Relaxed surfaces of TiBeSi (P63/mmc)

Miller indices refer to the conventional cell with roughly a = 3.7 Å, c = 6.5 Å. A slab's termination, or an adsorbate's site, needn't be the most stable one. Unless it was free, the lattice is the bulk crystal's, which may come from another functional.

A (10-11) slab (20 Be, 20 Si and 20 Ti atoms), relaxed in r2SCAN:
60
Lattice="3.6654 0 0 0 14.4432 0 0 0 28.956" pbc="T T F"
Be 1.833 1.121 7.538
Ti 0 2.75 7.592
Be 0 8.887 7.965
Si 0 0.327 8.316
Si 1.833 7.804 8.526
Si 0 11.026 8.772
Si 1.833 3.978 8.873
Ti 0 5.9 8.927
Ti 1.833 12.913 8.907
Be 1.833 10.556 9.866
Be 0 3.491 9.954
Ti 1.833 1.548 10.135
Ti 0 8.698 10.388
Be 0 14.058 10.378
Be 1.833 6.86 10.48
Si 0 6.344 11.434
Si 1.833 13.59 11.361
Ti 0 11.658 11.515
Ti 1.833 4.44 11.62
Si 0 2.517 11.833
Si 1.833 9.772 11.877
Be 1.833 2.038 12.789
Be 0 9.305 12.859
Ti 0 0.106 13.031
Ti 1.833 7.369 13.078
Be 1.833 12.626 13.248
Be 0 5.418 13.326
Si 0 12.159 14.202
Si 1.833 4.957 14.262
Ti 0 3.036 14.478
Ti 1.833 10.257 14.478
Si 1.833 1.114 14.694
Si 0 8.356 14.754
Be 0 0.654 15.63
Be 1.833 7.888 15.708
Ti 0 5.965 15.925
Ti 1.833 13.145 15.878
Be 0 11.209 16.098
Be 1.833 4.033 16.167
Si 0 3.554 17.123
Si 1.833 10.742 17.079
Ti 1.833 1.632 17.336
Ti 0 8.856 17.441
Si 0 14.17 17.522
Si 1.833 6.925 17.595
Be 1.833 13.654 18.476
Be 0 6.456 18.578
Ti 0 11.816 18.568
Ti 1.833 4.523 18.821
Be 0 2.581 19.002
Be 1.833 9.959 19.09
Ti 0 0.171 20.029
Ti 1.833 7.602 20.049
Si 1.833 2.094 20.083
Si 0 9.489 20.184
Si 1.833 12.71 20.43
Si 0 5.744 20.64
Be 0 11.627 20.991
Ti 0 3.322 21.364
Be 1.833 4.95 21.418

A (20-23) slab (18 Be, 18 Si and 18 Ti atoms), relaxed in r2SCAN with the first 20 atoms held:
54
Lattice="3.6654 0 0 1.8327 16.093 0 0 0 25.7885" pbc="T T F"
Si 3.665 14.27 10.762
Be 1.833 5.91 11.188
Ti 3.665 7.843 11.295
Be 1.833 9.777 11.402
Si 3.665 1.417 11.828
Ti 1.833 3.351 11.935
Si 3.665 5.284 12.041
Be 3.665 13.017 12.468
Ti 1.833 14.951 12.574
Be 1.833 0.791 12.681
Si 1.833 8.525 13.108
Ti 3.665 10.458 13.214
Si 1.833 12.391 13.321
Be 3.665 4.032 13.747
Ti 1.833 5.965 13.854
Be 3.665 7.898 13.96
Si 3.665 15.632 14.387
Ti 3.665 1.472 14.494
Si 1.833 3.406 14.6
Be 1.833 11.139 15.027
Be 1.833 0.965 7.385
Ti 3.665 2.594 7.662
Be 1.833 4.971 7.829
Si 1.833 12.259 7.883
Si 1.833 16.075 7.975
Ti 3.665 14.074 8.228
Be 3.665 7.994 8.642
Be 3.665 11.498 8.62
Ti 1.833 9.657 8.857
Si 1.833 3.27 9.239
Si 1.833 7.003 9.166
Ti 3.665 5.127 9.535
Be 1.833 14.927 9.863
Ti 1.833 0.742 10.008
Be 3.665 2.671 10.158
Si 3.665 10.383 10.489
Ti 1.833 12.359 10.628
Ti 3.665 13.066 15.159
Be 1.833 14.966 15.286
Si 3.665 6.676 15.637
Ti 1.833 8.586 15.748
Si 3.665 10.514 15.936
Ti 3.665 4.201 16.319
Be 1.833 6.064 16.504
Be 1.833 2.466 16.715
Ti 3.665 15.822 16.927
Si 3.665 1.48 17.215
Si 1.833 13.836 17.185
Ti 1.833 11.207 17.582
Be 3.665 9.301 17.772
Be 3.665 12.873 17.772
Si 1.833 4.645 18.138
Ti 3.665 6.622 18.192
Si 1.833 8.442 18.47

A (10-12) slab (8 Be, 8 Si and 8 Ti atoms), relaxed in r2SCAN:
24
Lattice="3.6654 0 0 0 9.0763 0 0 0 22.2619" pbc="T T F"
Si 0 4.989 7.255
Be 1.833 0.666 7.398
Ti 0 2.274 7.877
Be 1.833 4.12 7.872
Ti 1.833 6.724 7.868
Si 0 8.718 7.872
Si 1.833 2.776 9.596
Be 0 7.359 9.609
Ti 1.833 0.157 9.936
Ti 0 4.714 9.961
Be 0 2.034 10.416
Si 1.833 6.576 10.417
Si 0 0.475 11.845
Be 1.833 5.017 11.846
Ti 1.833 2.337 12.301
Ti 0 6.894 12.326
Si 0 4.275 12.665
Be 1.833 8.768 12.653
Ti 0 0.327 14.394
Be 0 2.931 14.39
Ti 1.833 4.777 14.385
Si 1.833 7.41 14.39
Be 0 6.385 14.863
Si 1.833 2.062 15.007

A (10-12) slab with Cl added as an adsorbate (16 Be, 1 Cl, 16 Si and 16 Ti atoms), relaxed in r2SCAN with the first 24 atoms held:
49
Lattice="7.3307 0 0 0 9.0763 0 0 0 22.2619" pbc="T T F"
Si 0 4.989 6.005
Si 3.665 4.989 6.005
Be 1.833 0.666 6.148
Be 5.498 0.666 6.148
Ti 0 2.274 6.627
Ti 3.665 2.274 6.627
Be 1.833 4.12 6.622
Be 5.498 4.12 6.622
Ti 1.833 6.724 6.618
Ti 5.498 6.724 6.618
Si 0 8.718 6.622
Si 3.665 8.718 6.622
Si 1.833 2.776 8.346
Si 5.498 2.776 8.346
Be 0 7.359 8.359
Be 3.665 7.359 8.359
Ti 1.833 0.157 8.686
Ti 5.498 0.157 8.686
Ti 0 4.714 8.711
Ti 3.665 4.714 8.711
Be 0 2.034 9.166
Be 3.665 2.034 9.166
Si 1.833 6.576 9.167
Si 5.498 6.576 9.167
Si 0 0.473 10.596
Si 3.665 0.475 10.583
Be 1.841 5.03 10.617
Be 5.49 5.03 10.617
Ti 1.867 2.351 11.042
Ti 5.464 2.351 11.042
Ti 3.665 6.915 11.034
Ti 0 6.845 11.148
Si 0 4.237 11.344
Be 1.834 8.77 11.389
Be 5.497 8.77 11.389
Si 3.665 4.302 11.452
Be 0 2.776 12.904
Ti 3.665 0.358 13.131
Si 1.893 7.429 13.107
Si 5.438 7.429 13.107
Ti 0 0.298 13.159
Be 3.665 2.955 13.167
Ti 1.711 4.773 13.164
Ti 5.62 4.773 13.164
Be 3.665 6.251 13.533
Si 1.815 2.068 13.744
Si 5.516 2.068 13.744
Be 0 6.705 13.783
Cl 0 5.197 15.057

A (10-12) slab with OH added as an adsorbate (16 Be, 1 H, 1 O, 16 Si and 16 Ti atoms), relaxed in r2SCAN with the first 24 atoms held:
50
Lattice="7.3307 0 0 0 9.0763 0 0 0 22.2619" pbc="T T F"
Si 0 4.989 6.005
Si 3.665 4.989 6.005
Be 1.833 0.666 6.148
Be 5.498 0.666 6.148
Ti 0 2.274 6.627
Ti 3.665 2.274 6.627
Be 1.833 4.12 6.622
Be 5.498 4.12 6.622
Ti 1.833 6.724 6.618
Ti 5.498 6.724 6.618
Si 0 8.718 6.622
Si 3.665 8.718 6.622
Si 1.833 2.776 8.346
Si 5.498 2.776 8.346
Be 0 7.359 8.359
Be 3.665 7.359 8.359
Ti 1.833 0.157 8.686
Ti 5.498 0.157 8.686
Ti 0 4.714 8.711
Ti 3.665 4.714 8.711
Be 0 2.034 9.166
Be 3.665 2.034 9.166
Si 1.833 6.576 9.167
Si 5.498 6.576 9.167
Si 0 0.473 10.607
Si 3.665 0.472 10.584
Be 1.845 5.021 10.606
Be 5.485 5.021 10.606
Ti 3.665 6.919 11.024
Ti 1.888 2.345 11.054
Ti 5.443 2.345 11.054
Ti 0 6.834 11.147
Si 0 4.208 11.293
Be 1.836 8.76 11.397
Be 5.495 8.761 11.397
Si 3.665 4.318 11.478
Be 0 2.733 12.849
Ti 3.665 0.376 13.129
Si 1.906 7.412 13.117
Si 5.425 7.412 13.117
Ti 0 0.273 13.173
Be 3.665 2.979 13.2
Ti 1.629 4.753 13.153
Ti 5.702 4.753 13.153
Be 3.665 6.132 13.454
Si 1.8 2.094 13.776
Si 5.53 2.094 13.776
Be 0 6.667 13.812
O 0 5.266 14.527
H -0.001 5.001 15.448

A (10-12) slab (16 Be, 16 Si and 16 Ti atoms), relaxed in r2SCAN with the first 24 atoms held:
48
Lattice="7.3307 0 0 0 9.0763 0 0 0 22.2619" pbc="T T F"
Si 0 4.989 6.005
Si 3.665 4.989 6.005
Be 1.833 0.666 6.148
Be 5.498 0.666 6.148
Ti 0 2.274 6.627
Ti 3.665 2.274 6.627
Be 1.833 4.12 6.622
Be 5.498 4.12 6.622
Ti 1.833 6.724 6.618
Ti 5.498 6.724 6.618
Si 0 8.718 6.622
Si 3.665 8.718 6.622
Si 1.833 2.776 8.346
Si 5.498 2.776 8.346
Be 0 7.359 8.359
Be 3.665 7.359 8.359
Ti 1.833 0.157 8.686
Ti 5.498 0.157 8.686
Ti 0 4.714 8.711
Ti 3.665 4.714 8.711
Be 0 2.034 9.166
Be 3.665 2.034 9.166
Si 1.833 6.576 9.167
Si 5.498 6.576 9.167
Si 0 0.473 10.594
Si 3.665 0.472 10.594
Be 1.833 5.015 10.594
Be 5.498 5.015 10.594
Ti 1.833 2.336 11.048
Ti 5.498 2.336 11.048
Ti 0 6.891 11.075
Ti 3.665 6.891 11.077
Si 0 4.272 11.411
Si 3.665 4.272 11.412
Be 1.832 8.768 11.403
Be 5.498 8.768 11.403
Ti 0 0.318 13.143
Ti 3.665 0.322 13.142
Be 0 2.924 13.134
Be 3.665 2.925 13.136
Ti 1.832 4.771 13.131
Ti 5.499 4.771 13.131
Si 1.833 7.405 13.139
Si 5.498 7.405 13.139
Be 0 6.38 13.611
Be 3.665 6.382 13.612
Si 1.832 2.059 13.754
Si 5.498 2.059 13.754
